Relaxed structures from a DFT study of N on O's site in amorphous In-Ga oxide (In:Ga = 1:1)

They can include metastable forms and reference structures, such as a clean host or a free molecule. Learned potentials proposed many of the starting structures, and made any amorphous part.

A periodic cell (Ga36In36NO107, charge +1), relaxed in r2SCAN:
180
Lattice="13.3057 0 0 0 13.3057 0 0 0 13.3057" pbc="T T T"
O 11.681 10.859 0.146
In 11.087 12.944 0.102
In 8.784 6.223 0.151
O 10.295 7.658 0.319
In 0.775 1.61 0.404
O 5.254 3.188 0.646
In 5.97 8.261 0.721
Ga 11.938 4.011 0.769
O 8.13 4.232 0.779
O 6.636 6.236 0.845
O 6.085 10.346 0.857
O 2.58 5.362 1.037
Ga 3.538 3.737 1.119
Ga 9.203 2.801 1.162
In 2.943 7.351 1.231
O 12.798 5.549 1.318
Ga 2.321 10.723 1.342
Ga 7.954 0.02 1.452
O 9.553 12.508 1.525
O 12.195 0.595 1.614
O 4.493 0.97 1.629
O 1.813 8.972 1.607
In 12.891 9.586 1.567
O 0.046 3.039 1.775
O 1.516 0.39 1.915
O 9.419 9.638 1.86
O 7.963 1.762 2.01
O 10.706 3.408 2.084
O 0.717 11.154 2.212
O 4.599 7.933 2.346
O 9.201 6.267 2.428
O 3.628 11.571 2.352
In 1.089 4.703 2.541
Ga 9.926 7.986 2.535
Ga 3.18 0.089 2.559
O 11.812 8.145 2.628
Ga 13.204 12.699 2.627
In 7.109 5.267 2.665
O 6.716 12.881 2.709
In 5.981 1.917 2.755
In 5.652 11.06 2.807
Ga 9.851 11.187 2.781
O 2.914 3.535 2.866
O 5.586 3.917 3.341
O 11.59 11.403 3.318
In 12.357 2.064 3.356
O 1.059 6.613 3.485
O 6.373 9.259 3.667
O 8.247 3.845 3.768
In 10.088 4.719 3.84
Ga 12.617 7.094 3.883
Ga 5.139 7.783 4.109
O 8.511 11.258 4.056
Ga 4.007 4.34 4.201
O 11.973 5.408 4.167
O 12.939 0.199 4.277
O 6.559 6.575 4.298
O 9.353 8.401 4.315
O 3.16 0.548 4.356
O 0.634 3.284 4.428
O 3.71 6.174 4.366
Ga 7.898 9.566 4.602
O 6.622 1.511 4.76
O 11.202 2.917 4.898
O 5.758 11.768 4.91
In 7.528 12.922 4.907
Ga 2.122 6.781 5.011
Ga 11.641 12.054 5.103
Ga 7.543 3.028 5.262
In 2.006 1.99 5.392
O 10.177 13.223 5.442
O 12.113 7.924 5.463
O 1.573 8.457 5.613
O 9.081 5.646 5.658
O 4.447 8.406 5.747
N 3.736 3.322 5.801
In 12.867 4.41 5.845
Ga 10.471 8.694 5.778
O 10.635 10.498 5.827
O 2.755 11.198 5.76
In 4.234 12.687 5.75
Ga 7.275 6.008 5.874
Ga 10.47 1.621 6.002
O 6.658 4.303 6.244
Ga 2.987 9.473 6.18
O 1.052 5.982 6.313
O 8.822 2.382 6.407
O 7.953 9.731 6.4
O 12.745 11.764 6.555
O 2.504 3.612 6.709
O 0.622 1.194 6.792
In 1.328 12.455 6.756
In 0.119 7.869 7.092
O 7.808 12.75 7.057
O 3.107 0.201 7.248
O 11.608 5.546 7.184
In 9.352 11.353 7.174
Ga 9.851 5.97 7.266
O 9.765 7.832 7.338
In 4.992 3.881 7.424
O 6.868 6.978 7.433
O 11.118 2.051 7.701
O 3.965 5.736 7.735
In 4.727 7.642 7.842
O 0.152 3.872 7.893
Ga 7.69 8.812 7.979
O 2.954 8.894 7.988
Ga 12.959 2.069 8.08
In 2.028 5.093 8.181
O 12.237 9.156 8.272
In 9.176 2.754 8.427
O 5.869 9.333 8.373
Ga 12.491 11.043 8.355
O 1.139 11.103 8.355
O 4.879 2.072 8.481
O 9.079 4.898 8.633
O 10.834 11.881 8.603
Ga 7.123 13.237 8.686
Ga 12.297 5.376 8.88
O 0.506 6.526 8.876
O 8.888 10.088 8.853
O 5.414 12.457 8.925
O 7.456 1.73 9.049
In 3.742 0.543 9.213
O 6.059 4.291 9.254
In 10.424 8.467 9.319
Ga 2.133 9.911 9.303
In 7.285 5.888 9.469
Ga 5.316 10.673 9.496
O 13.075 1.307 9.748
O 8.217 7.809 9.663
Ga 5.986 2.587 9.939
O 11.037 6.496 9.851
O 12.091 4.066 10.185
O 2.898 6.733 10.209
O 3.579 10.662 10.197
O 12.875 11.593 10.332
O 7.963 12.755 10.253
O 1.876 3.927 10.364
O 5.765 7.153 10.415
In 9.724 11.515 10.382
O 9.76 2.692 10.476
Ga 1.196 7.205 10.544
O 1.028 9.019 10.492
O 2.318 13.127 10.598
Ga 0.462 13.141 10.665
In 10.076 4.826 10.825
O 4.317 1.975 11.005
Ga 7.037 8.426 10.988
O 6.29 10.106 10.953
O 10.788 9.601 11.051
In 11.59 1.84 11.206
Ga 0.302 4.271 11.274
Ga 4.266 6.613 11.382
O 10.473 13.293 11.393
In 8.524 1.119 11.527
Ga 3.262 3.443 11.481
O 8.086 5.384 11.489
O 6.809 2.466 11.657
O 0.306 6.072 11.7
In 12.818 10.071 11.692
Ga 3.215 11.81 11.669
O 4.519 4.804 11.831
O 4.819 12.556 12.125
O 13.078 0.428 12.297
O 8.756 11.162 12.272
O 12.809 3.139 12.534
In 6.688 11.467 12.473
In 6.49 4.364 12.691
O 7.744 8.261 12.679
O 10.747 5.061 12.835
In 5.208 1.214 12.878
O 4.241 7.689 12.875
O 2.066 11.168 12.88
In 9.734 9.579 13.041
O 7.174 0.168 13.08
O 9.91 1.767 13.12
O 2.54 2.781 13.106
In 12.138 6.765 13.103
O 13.096 8.558 13.054

A periodic cell (Ga36In36NO107, charge +1), relaxed in HSE06:
180
Lattice="13.3057 0 0 0 13.3057 0 0 0 13.3057" pbc="T T T"
In 8.781 6.226 0.15
O 11.687 10.844 0.132
In 11.118 12.923 0.116
O 10.29 7.657 0.301
In 0.781 1.614 0.413
O 5.25 3.181 0.628
In 5.977 8.25 0.724
Ga 11.931 4.008 0.755
O 8.126 4.242 0.774
O 6.654 6.243 0.86
O 6.085 10.327 0.874
Ga 3.543 3.747 1.122
O 2.599 5.383 1.055
Ga 9.197 2.815 1.154
In 2.966 7.366 1.235
O 12.8 5.54 1.296
Ga 7.966 0.022 1.445
Ga 2.322 10.737 1.357
In 12.916 9.565 1.536
O 9.561 12.503 1.51
O 12.207 0.586 1.611
O 1.824 8.976 1.593
O 4.522 0.972 1.65
O 0.04 3.04 1.77
O 1.527 0.381 1.902
O 9.444 9.649 1.857
O 7.956 1.765 1.986
O 10.699 3.419 2.07
O 0.699 11.147 2.201
O 9.204 6.284 2.429
O 4.613 7.93 2.354
O 3.632 11.582 2.369
In 1.09 4.71 2.511
Ga 9.935 7.998 2.535
Ga 3.187 0.104 2.559
O 11.822 8.154 2.618
Ga 13.205 12.697 2.642
In 7.103 5.283 2.671
O 6.745 12.858 2.701
In 6.002 1.934 2.753
In 5.656 11.066 2.806
Ga 9.856 11.199 2.787
O 2.905 3.554 2.864
In 12.355 2.07 3.348
O 5.577 3.926 3.311
O 11.582 11.438 3.345
O 1.036 6.594 3.492
O 6.367 9.281 3.692
O 8.239 3.864 3.764
In 10.074 4.728 3.826
Ga 12.603 7.099 3.884
Ga 5.144 7.795 4.115
O 8.522 11.264 4.069
Ga 4.01 4.339 4.2
O 11.935 5.428 4.18
O 12.948 0.231 4.268
O 6.551 6.577 4.305
O 9.36 8.421 4.312
O 3.135 0.561 4.361
O 0.606 3.29 4.418
O 3.693 6.167 4.38
Ga 7.902 9.576 4.608
O 6.662 1.515 4.734
O 11.195 2.922 4.876
O 5.742 11.798 4.894
In 7.518 12.915 4.907
Ga 2.101 6.764 5.009
Ga 11.63 12.07 5.124
Ga 7.555 3.036 5.264
In 1.979 2.011 5.361
O 10.186 13.247 5.438
O 12.103 7.936 5.458
O 1.564 8.431 5.638
O 9.064 5.641 5.671
O 4.431 8.411 5.742
O 2.711 11.181 5.729
In 4.187 12.656 5.715
N 3.72 3.342 5.807
In 12.842 4.415 5.832
Ga 10.463 8.701 5.786
Ga 7.265 6.003 5.88
O 10.635 10.503 5.857
Ga 10.469 1.638 5.995
O 6.632 4.299 6.221
Ga 2.965 9.468 6.181
O 1.014 5.981 6.304
O 8.834 2.409 6.41
O 7.957 9.714 6.408
O 2.482 3.655 6.623
O 12.741 11.799 6.571
O 0.688 1.189 6.82
In 1.334 12.445 6.784
O 7.816 12.731 7.047
In 0.093 7.855 7.086
O 11.598 5.533 7.189
In 9.345 11.334 7.198
O 3.148 0.093 7.292
Ga 9.844 5.961 7.273
O 9.769 7.822 7.338
In 4.984 3.895 7.424
O 6.847 6.973 7.434
O 11.125 2.05 7.689
O 3.936 5.735 7.758
In 4.716 7.639 7.811
O 0.147 3.859 7.87
Ga 7.674 8.807 7.989
O 2.978 8.91 7.988
Ga 12.964 2.059 8.072
In 1.998 5.073 8.133
O 12.227 9.139 8.268
Ga 12.49 11.025 8.348
O 1.129 11.059 8.337
In 9.171 2.747 8.43
O 5.86 9.318 8.39
O 4.782 2.138 8.535
O 9.072 4.886 8.638
O 10.833 11.845 8.62
Ga 7.147 13.251 8.675
Ga 12.29 5.383 8.882
O 0.514 6.51 8.87
O 8.877 10.078 8.862
O 7.401 1.761 8.965
O 5.456 12.464 8.98
In 3.766 0.523 9.223
O 6.07 4.3 9.239
In 10.411 8.463 9.315
Ga 2.137 9.9 9.309
In 7.287 5.888 9.488
Ga 5.319 10.668 9.506
O 13.066 1.294 9.742
O 8.207 7.805 9.66
O 11.017 6.491 9.838
Ga 5.976 2.601 9.936
O 12.094 4.074 10.176
O 3.579 10.671 10.195
O 8.059 12.829 10.209
O 2.909 6.765 10.252
O 12.911 11.587 10.336
O 1.88 3.925 10.386
In 9.731 11.517 10.392
O 9.776 2.671 10.462
O 5.79 7.137 10.458
Ga 1.2 7.193 10.544
O 1.02 9.007 10.481
O 2.334 13.122 10.595
Ga 0.478 13.144 10.671
In 10.082 4.813 10.823
Ga 7.041 8.428 10.996
O 10.782 9.596 11.041
O 6.291 10.108 10.961
O 4.332 1.966 11.052
In 11.599 1.82 11.208
Ga 0.298 4.268 11.271
Ga 4.279 6.609 11.401
O 10.5 13.276 11.437
Ga 3.268 3.435 11.494
O 8.1 5.373 11.494
In 8.546 1.121 11.551
O 6.832 2.463 11.636
O 0.284 6.069 11.685
In 12.8 10.052 11.666
Ga 3.227 11.812 11.676
O 4.533 4.797 11.836
O 8.731 11.128 12.246
O 4.828 12.545 12.155
O 13.108 0.445 12.297
O 12.793 3.136 12.525
In 6.676 11.443 12.505
In 6.501 4.346 12.686
O 7.74 8.26 12.687
O 10.745 5.066 12.823
In 5.226 1.204 12.887
O 4.26 7.681 12.895
O 2.102 11.173 12.899
O 13.081 8.55 13.033
In 9.739 9.581 13.043
O 7.181 0.151 13.073
O 9.899 1.783 13.115
O 2.526 2.802 13.123
In 12.131 6.759 13.096

A periodic cell (Ga36In36O108), relaxed in r2SCAN:
180
Lattice="13.3057 0 0 0 13.3057 0 0 0 13.3057" pbc="T T T"
In 8.773 6.24 0.116
O 11.643 10.864 0.11
In 11.062 12.957 0.072
O 10.272 7.692 0.337
In 0.703 1.584 0.534
O 5.202 3.153 0.531
O 8.099 4.241 0.73
In 5.998 8.325 0.691
O 6.669 6.3 0.83
O 6.054 10.413 0.796
Ga 11.915 4.033 0.865
O 2.628 5.397 0.973
Ga 9.181 2.801 1.096
Ga 3.535 3.707 1.108
In 2.974 7.405 1.167
O 12.813 5.585 1.297
Ga 2.343 10.823 1.259
Ga 7.939 0.009 1.394
O 1.85 9.043 1.49
In 12.912 9.584 1.516
O 9.541 12.499 1.491
O 12.222 0.571 1.599
O 4.427 1.012 1.719
O 9.401 9.637 1.844
O 7.947 1.76 1.942
O 0.037 3.087 1.953
O 10.606 3.498 2.029
O 0.706 11.187 2.104
O 1.48 0.512 2.165
O 4.612 7.927 2.316
O 9.236 6.261 2.419
O 3.59 11.63 2.372
In 1.144 4.811 2.455
Ga 9.947 7.987 2.507
In 7.177 5.282 2.626
O 11.845 8.148 2.625
Ga 13.118 12.643 2.645
O 6.731 12.887 2.688
Ga 3.167 0.147 2.805
In 6.002 1.862 2.781
O 2.886 3.579 2.831
In 5.612 11.099 2.793
Ga 9.838 11.188 2.751
O 5.62 3.93 3.127
O 11.577 11.38 3.317
O 1.1 6.628 3.518
O 6.372 9.267 3.618
In 12.881 1.996 3.673
O 8.27 3.853 3.771
In 10.149 4.664 3.815
Ga 12.642 7.094 3.895
O 8.526 11.252 4.046
Ga 4.093 4.319 4.061
Ga 5.16 7.775 4.074
O 12.039 5.382 4.172
O 6.58 6.565 4.272
O 9.371 8.412 4.294
O 12.995 0.033 4.364
O 3.754 6.114 4.361
O 3.262 0.491 4.613
Ga 7.893 9.565 4.569
O 6.689 1.518 4.751
O 0.93 3.21 4.773
O 11.373 2.884 4.888
O 5.774 11.777 4.89
In 7.543 12.917 4.896
Ga 2.175 6.684 5.07
Ga 11.592 12.02 5.127
Ga 7.585 3.026 5.267
O 10.174 13.246 5.385
O 12.124 7.908 5.48
O 3.973 3.303 5.556
O 9.101 5.606 5.644
O 1.573 8.367 5.647
O 4.422 8.363 5.707
Ga 7.282 5.937 5.836
Ga 10.478 8.691 5.768
In 2.38 2.024 5.899
In 12.909 4.393 5.888
O 10.585 10.498 5.859
O 2.818 11.166 5.863
Ga 10.51 1.628 5.955
O 6.594 4.256 6.209
Ga 2.964 9.419 6.198
In 4.427 12.49 6.173
O 8.917 2.48 6.385
O 1.15 5.852 6.37
O 7.895 9.706 6.375
O 12.707 11.772 6.574
In 1.314 12.451 6.675
O 0.653 1.195 6.878
O 7.848 12.883 7.039
In 0.13 7.784 7.126
O 11.634 5.555 7.207
In 9.245 11.347 7.182
O 3.06 0.276 7.273
Ga 9.861 5.956 7.251
O 9.739 7.82 7.305
In 4.88 3.832 7.37
O 6.868 6.872 7.398
O 3.868 5.686 7.636
O 11.156 2.022 7.673
In 4.685 7.542 7.778
O 0.168 3.855 7.947
Ga 7.678 8.713 7.926
O 2.954 8.86 8.006
Ga 12.96 2.06 8.132
O 3.014 2.995 8.082
O 5.419 12.037 8.244
O 12.226 9.126 8.265
Ga 12.462 11.03 8.339
O 1.109 11.081 8.297
In 9.295 2.75 8.432
In 2.069 4.914 8.432
O 5.864 9.12 8.371
O 5.416 1.385 8.553
O 9.085 4.894 8.615
O 10.767 11.819 8.602
Ga 6.848 13.292 8.594
O 8.818 10.036 8.831
Ga 12.314 5.369 8.916
O 0.525 6.497 8.9
In 3.395 1.153 9.14
O 6.014 4.148 9.148
O 7.777 1.664 9.263
In 10.395 8.466 9.294
Ga 2.117 9.936 9.273
Ga 5.282 10.578 9.329
In 7.242 5.802 9.413
O 8.21 7.732 9.617
O 13.015 1.357 9.818
O 11.042 6.513 9.846
Ga 6.118 2.485 9.913
O 3.567 10.701 10.137
O 2.881 6.671 10.208
O 7.618 12.627 10.227
O 12.111 4.109 10.257
In 9.561 11.511 10.326
O 12.875 11.614 10.305
O 5.774 7.068 10.393
O 9.821 2.775 10.516
O 1.807 3.968 10.515
Ga 1.194 7.224 10.546
O 1.028 9.034 10.483
O 2.257 13.26 10.52
Ga 0.415 13.178 10.684
In 10.064 4.87 10.821
O 4.276 2.123 10.895
Ga 7.016 8.4 10.907
O 6.205 10.055 10.863
O 10.732 9.599 11.027
In 11.544 1.875 11.299
O 10.371 13.281 11.321
In 8.473 1.087 11.394
Ga 0.251 4.315 11.413
O 8.044 5.365 11.443
Ga 4.266 6.64 11.373
Ga 3.199 11.933 11.521
Ga 3.245 3.507 11.555
In 12.748 10.078 11.637
O 6.782 2.447 11.669
O 0.303 6.13 11.742
O 4.513 4.854 11.851
O 4.8 12.655 12.014
O 8.699 11.164 12.232
O 13.018 0.456 12.321
In 6.631 11.503 12.309
O 7.746 8.28 12.603
O 12.781 3.165 12.669
In 6.473 4.37 12.659
O 10.722 5.121 12.829
O 4.265 7.756 12.826
O 2.101 11.337 12.819
In 5.187 1.22 12.88
O 7.147 0.161 13.041
O 13.07 8.577 13.008
In 9.691 9.599 13.017
O 9.915 1.741 13.08
O 2.485 2.767 13.139
In 12.097 6.793 13.089

A periodic cell (Ga36In36NO107, net moment 1 μB), relaxed in r2SCAN:
180
Lattice="13.3057 0 0 0 13.3057 0 0 0 13.3057" pbc="T T T"
In 10.99 12.916 0.006
In 8.742 6.222 0.091
O 11.607 10.851 0.096
O 10.242 7.7 0.324
O 2.188 5.862 0.416
In 0.527 1.61 0.556
O 5.265 2.679 0.576
O 8.049 4.192 0.734
In 5.981 8.321 0.727
O 6.636 6.271 0.816
Ga 11.835 4.096 0.869
O 6.02 10.419 0.874
Ga 9.173 2.772 1.073
In 2.889 7.619 1.06
Ga 7.89 0.02 1.32
O 12.579 5.707 1.328
Ga 2.248 11.004 1.311
Ga 3.58 2.799 1.443
O 9.454 12.451 1.425
O 12.065 0.61 1.49
In 12.908 9.649 1.544
O 1.817 9.243 1.615
O 9.299 9.628 1.823
O 0.023 3.231 1.932
O 8.046 1.703 2.011
O 10.551 3.516 2.002
In 1.17 5.061 1.994
O 0.574 11.388 2.07
O 1.253 0.741 2.345
O 4.558 7.929 2.299
O 9.199 6.281 2.391
O 3.484 11.816 2.435
O 6.453 13.014 2.387
Ga 9.896 8.005 2.499
O 4.026 1.405 2.573
O 2.878 4.015 2.599
In 7.169 5.314 2.631
O 11.781 8.242 2.636
Ga 9.722 11.177 2.721
Ga 12.812 12.718 2.66
In 6.077 1.848 2.79
In 5.534 11.203 2.851
O 5.608 3.937 3.042
Ga 2.818 0.13 3.143
O 11.448 11.402 3.308
O 1.055 6.697 3.379
In 13.156 2.087 3.698
O 8.274 3.893 3.748
O 6.244 9.361 3.691
In 10.17 4.655 3.798
Ga 12.607 7.121 3.838
Ga 4.077 4.415 3.953
O 8.358 11.319 3.961
Ga 5.1 7.785 4.071
O 11.995 5.444 4.197
O 12.694 0.155 4.348
O 6.566 6.614 4.253
O 9.293 8.472 4.285
O 3.746 6.188 4.381
Ga 7.811 9.614 4.59
O 6.766 1.564 4.767
O 11.465 2.92 4.819
O 2.424 0.267 4.894
Ga 2.089 6.724 4.932
O 5.755 12.09 4.865
O 1.028 3.222 4.955
In 7.663 13.018 5.009
Ga 11.512 12.049 5.139
Ga 7.645 3.087 5.266
O 12.108 7.958 5.439
O 10.051 13.268 5.395
N 3.978 3.293 5.471
O 1.58 8.435 5.535
O 9.116 5.665 5.62
Ga 10.459 8.706 5.727
Ga 10.599 1.657 5.847
Ga 7.307 6.003 5.808
O 4.49 8.361 5.762
O 10.508 10.526 5.821
In 12.922 4.444 5.874
O 3.015 11.101 5.959
In 2.391 2.026 6.113
O 6.654 4.311 6.199
Ga 2.99 9.352 6.213
O 9.019 2.535 6.318
O 1.06 5.968 6.257
O 7.816 9.753 6.403
O 12.762 11.758 6.465
In 4.624 12.28 6.515
In 1.418 12.461 6.502
O 0.759 1.129 7.099
In 0.168 7.816 7.058
O 7.842 12.857 7.102
O 11.614 5.506 7.211
Ga 9.864 5.979 7.244
In 9.234 11.322 7.227
In 4.872 3.959 7.283
O 9.725 7.851 7.286
O 3.228 0.242 7.367
O 6.869 6.89 7.395
O 11.242 2.021 7.589
O 3.796 5.712 7.652
In 4.683 7.526 7.784
Ga 7.665 8.707 7.948
O 0.248 3.901 7.978
O 2.888 8.768 8.017
O 3.079 3.025 8.148
Ga 13.004 2.109 8.171
O 12.263 9.138 8.215
Ga 12.527 11.047 8.247
O 1.149 11.089 8.198
In 9.425 2.776 8.358
O 5.848 9.073 8.449
O 5.564 11.91 8.37
In 2.121 4.902 8.648
O 9.074 4.898 8.594
O 10.817 11.787 8.568
Ga 6.916 13.266 8.673
O 5.459 1.227 8.792
Ga 12.346 5.402 8.9
O 0.565 6.517 8.873
O 8.827 10.019 8.854
O 7.868 1.705 9.128
O 5.982 4.19 9.067
In 3.389 1.181 9.216
Ga 2.086 9.938 9.227
In 10.436 8.484 9.259
In 7.246 5.804 9.423
Ga 5.274 10.489 9.458
O 8.193 7.726 9.636
Ga 6.285 2.552 9.756
O 11.022 6.524 9.781
O 13.022 1.398 9.852
O 3.535 10.656 10.145
O 12.092 4.117 10.218
O 7.746 12.659 10.225
O 2.854 6.542 10.297
In 9.631 11.489 10.32
O 12.943 11.601 10.272
O 5.745 6.997 10.448
O 9.851 2.769 10.465
Ga 1.191 7.236 10.542
O 1.049 9.043 10.486
O 2.261 13.242 10.541
O 1.788 3.933 10.679
Ga 0.416 13.193 10.675
In 10.046 4.883 10.78
O 4.162 2.167 10.976
Ga 6.991 8.326 10.953
O 10.771 9.59 11.01
O 6.224 10.003 10.95
In 8.555 1.103 11.312
In 11.559 1.896 11.304
O 10.424 13.268 11.271
Ga 0.182 4.362 11.424
O 8.016 5.323 11.438
O 6.83 2.495 11.533
Ga 4.245 6.588 11.482
Ga 3.176 11.904 11.514
O 0.122 6.185 11.611
In 12.778 10.095 11.639
Ga 3.182 3.506 11.802
O 4.513 4.808 12.03
O 4.838 12.535 11.963
O 8.728 11.148 12.212
O 12.999 0.46 12.303
In 5.356 1.16 12.445
In 6.669 11.423 12.405
O 7.731 8.262 12.643
O 12.717 3.219 12.682
In 6.419 4.293 12.749
O 10.658 5.148 12.784
O 4.295 7.877 12.78
O 2.076 11.407 12.843
O 7.225 0.16 12.905
O 9.878 1.747 13.015
In 12.052 6.869 13.034
O 13.114 8.62 13.041
In 9.698 9.588 13.009
O 2.432 2.615 13.302

A periodic cell (Ga36In36NO107, net moment 1 μB), relaxed in HSE06:
180
Lattice="13.3057 0 0 0 13.3057 0 0 0 13.3057" pbc="T T T"
O 2.416 2.625 0.021
In 10.995 12.902 0.016
In 8.73 6.223 0.086
O 11.604 10.846 0.081
O 10.228 7.696 0.305
O 2.192 5.893 0.441
In 0.525 1.609 0.565
O 5.254 2.653 0.557
O 8.036 4.198 0.719
In 5.982 8.31 0.724
O 6.649 6.279 0.837
Ga 11.834 4.091 0.862
O 6.022 10.402 0.889
Ga 9.161 2.78 1.059
In 2.905 7.636 1.067
Ga 7.883 0.029 1.299
O 12.588 5.694 1.304
Ga 2.243 11.02 1.322
Ga 3.586 2.79 1.448
O 9.442 12.453 1.412
O 12.073 0.59 1.475
In 12.919 9.637 1.519
O 1.815 9.252 1.582
O 9.322 9.637 1.819
O 0.021 3.23 1.935
O 8.024 1.712 1.98
O 10.536 3.529 1.983
In 1.173 5.063 1.982
O 0.555 11.373 2.073
O 1.249 0.733 2.342
O 4.565 7.941 2.302
O 9.199 6.293 2.392
O 6.44 13.014 2.353
Ga 9.898 8.013 2.499
O 3.475 11.818 2.461
O 4.025 1.411 2.597
O 2.877 4.016 2.592
In 7.16 5.315 2.633
O 11.787 8.243 2.62
Ga 9.717 11.191 2.718
Ga 12.809 12.716 2.666
In 6.075 1.835 2.797
In 5.535 11.219 2.857
O 5.606 3.927 3.039
Ga 2.811 0.138 3.157
O 11.429 11.43 3.323
O 1.039 6.693 3.372
In 13.154 2.094 3.699
O 8.274 3.914 3.748
O 6.232 9.39 3.72
In 10.164 4.668 3.777
Ga 12.598 7.125 3.836
Ga 4.073 4.42 3.942
O 8.36 11.331 3.966
Ga 5.104 7.797 4.07
O 11.97 5.459 4.202
O 12.681 0.176 4.336
O 6.556 6.614 4.252
O 9.294 8.494 4.28
O 3.731 6.189 4.38
Ga 7.811 9.629 4.597
O 6.814 1.56 4.747
O 11.46 2.931 4.799
O 2.395 0.28 4.902
Ga 2.075 6.733 4.918
O 5.763 12.121 4.871
O 1.001 3.2 4.985
In 7.681 13.016 5.033
Ga 11.505 12.07 5.147
Ga 7.655 3.096 5.263
O 12.1 7.971 5.428
O 10.053 13.293 5.393
N 3.951 3.321 5.482
O 1.579 8.439 5.545
O 9.101 5.664 5.632
Ga 10.453 8.715 5.727
Ga 10.599 1.681 5.835
Ga 7.298 5.999 5.807
O 4.472 8.365 5.754
O 10.512 10.536 5.84
In 12.913 4.451 5.867
O 3.022 11.113 5.98
In 2.394 2.027 6.122
O 6.629 4.308 6.173
O 1.017 5.99 6.221
Ga 2.98 9.363 6.216
O 9.027 2.559 6.321
O 7.831 9.735 6.411
O 12.765 11.793 6.469
In 4.638 12.269 6.523
In 1.43 12.472 6.524
In 0.153 7.813 7.04
O 7.862 12.828 7.107
O 0.809 1.128 7.16
O 11.603 5.471 7.213
Ga 9.862 5.972 7.248
In 4.857 3.998 7.279
O 9.741 7.842 7.284
In 9.24 11.296 7.251
O 3.274 0.26 7.36
O 6.853 6.884 7.391
O 11.26 2.042 7.569
O 3.782 5.726 7.685
In 4.678 7.536 7.754
O 0.269 3.906 7.983
Ga 7.657 8.697 7.957
O 2.909 8.79 8.017
Ga 13.014 2.119 8.181
O 3.11 3.033 8.172
O 12.269 9.131 8.203
Ga 12.529 11.042 8.233
O 1.145 11.076 8.186
In 9.453 2.782 8.356
O 5.589 11.883 8.358
O 5.844 9.054 8.463
O 9.071 4.891 8.598
O 10.82 11.757 8.586
In 2.13 4.885 8.696
Ga 6.937 13.245 8.675
O 5.484 1.18 8.871
Ga 12.352 5.406 8.893
O 0.572 6.513 8.865
O 8.836 9.997 8.86
O 6.004 4.179 9.041
O 7.897 1.707 9.094
In 3.409 1.185 9.217
In 10.442 8.479 9.248
Ga 2.084 9.939 9.229
In 7.243 5.801 9.431
Ga 5.267 10.479 9.459
O 8.174 7.717 9.631
Ga 6.339 2.549 9.722
O 11.01 6.521 9.761
O 12.996 1.393 9.854
O 3.531 10.667 10.142
O 12.091 4.13 10.21
O 7.804 12.67 10.204
O 2.843 6.526 10.329
In 9.635 11.476 10.331
O 12.973 11.6 10.28
O 9.87 2.758 10.46
O 5.75 6.975 10.472
Ga 1.183 7.231 10.539
O 1.048 9.036 10.479
O 2.266 13.239 10.52
O 1.782 3.937 10.706
Ga 0.423 13.203 10.677
In 10.049 4.879 10.775
O 4.125 2.14 11.005
Ga 6.98 8.32 10.953
O 10.77 9.583 10.998
O 6.218 10 10.951
In 8.568 1.094 11.309
In 11.556 1.88 11.319
O 10.428 13.249 11.302
Ga 0.166 4.366 11.424
O 8.021 5.31 11.433
O 6.835 2.483 11.511
Ga 4.246 6.571 11.495
Ga 3.182 11.918 11.513
O 0.107 6.188 11.608
In 12.761 10.088 11.617
Ga 3.176 3.489 11.822
O 4.516 4.791 12.042
O 4.85 12.525 11.966
O 8.702 11.103 12.195
O 13.015 0.48 12.302
In 5.368 1.15 12.416
In 6.655 11.396 12.429
O 7.714 8.249 12.641
O 12.703 3.221 12.679
In 6.42 4.266 12.737
O 10.649 5.158 12.771
O 4.303 7.862 12.791
O 7.228 0.142 12.88
O 2.108 11.444 12.863
O 9.864 1.752 13.006
In 12.04 6.864 13.035
O 13.08 8.622 13.021
In 9.705 9.585 13.01
